Relaxed crystal structures

C2ONCl (P-1), relaxed in rev-vdW-DF2:
{"group": "P-1", "cell": {"a": 4.005, "b": 6.838, "c": 8.977, "alpha": 131.83, "beta": 104.58, "gamma": 84.47}, "sites": [["C", "2i", 0.2218, 0.2977, 0.2602], ["C", "2i", 0.3234, 0.3933, 0.1721], ["O", "2i", 0.4798, 0.2713, 0.0408], ["N", "2i", -0.1438, 0.7802, 0.6699], ["Cl", "2i", 0.1934, 0.7065, 0.2822]]}

BCl3 (P63/m), relaxed in rev-vdW-DF2:
{"group": "P6_3/m", "cell": {"a": 6.042, "c": 6.423}, "sites": [["B", "2c", "1/3", "2/3", 0.25], ["Cl", "6h", 0.0535, 0.3689, 0.25]]}

CClF3 (Cmc21), relaxed in rev-vdW-DF2:
{"group": "Cmc2_1", "cell": {"a": 7.214, "b": 9.664, "c": 4.735}, "sites": [["C", "4a", 0, 0.1872, 0], ["Cl", "4a", 0, 0.364, 0.096], ["F", "4a", 0, 0.1737, 0.7179], ["F", "8b", 0.151, 0.1237, 0.1035]]}

CClF3 (Cmc21), relaxed in r2SCAN+D4:
{"group": "Cmc2_1", "cell": {"a": 7.136, "b": 9.591, "c": 4.645}, "sites": [["C", "4a", 0, 0.185, 0], ["Cl", "4a", 0, 0.3621, 0.097], ["F", "4a", 0, 0.1716, 0.7149], ["F", "8b", 0.1512, 0.1217, 0.1046]]}

Br3Cl (P-1), relaxed in rev-vdW-DF2:
{"group": "P-1", "cell": {"a": 5.628, "b": 5.545, "c": 8.598, "alpha": 100.56, "beta": 91.14, "gamma": 100.65}, "sites": [["Br", "2i", 0.1227, 0.283, 0.2824], ["Br", "2i", 0.2147, 0.3188, 0.5912], ["Br", "2i", 0.3837, -0.0142, 0.2026], ["Cl", "2i", 0.3091, 0.3351, 0.86]]}

Br3Cl (Amm2), relaxed in rev-vdW-DF2:
{"group": "Amm2", "cell": {"a": 7.999, "b": 6.603, "c": 4.536}, "sites": [["Br", "2a", 0, 0, 0], ["Br", "4c", 0.2532, 0, 0.3361], ["Cl", "2b", 0.5, 0, 0.6597]]}

CH2ClF (P21), relaxed in rev-vdW-DF2:
{"group": "P2_1", "cell": {"a": 5.001, "b": 4.133, "c": 6.797, "beta": 107.98}, "sites": [["C", "2a", 0.1544, 0, 0.3081], ["H", "2a", 0.0718, 0.4647, 0.7654], ["H", "2a", 0.2156, 0.2531, 0.3441], ["Cl", "2a", 0.3325, 0.8546, 0.1338], ["F", "2a", 0.2397, 0.8203, 0.489]]}
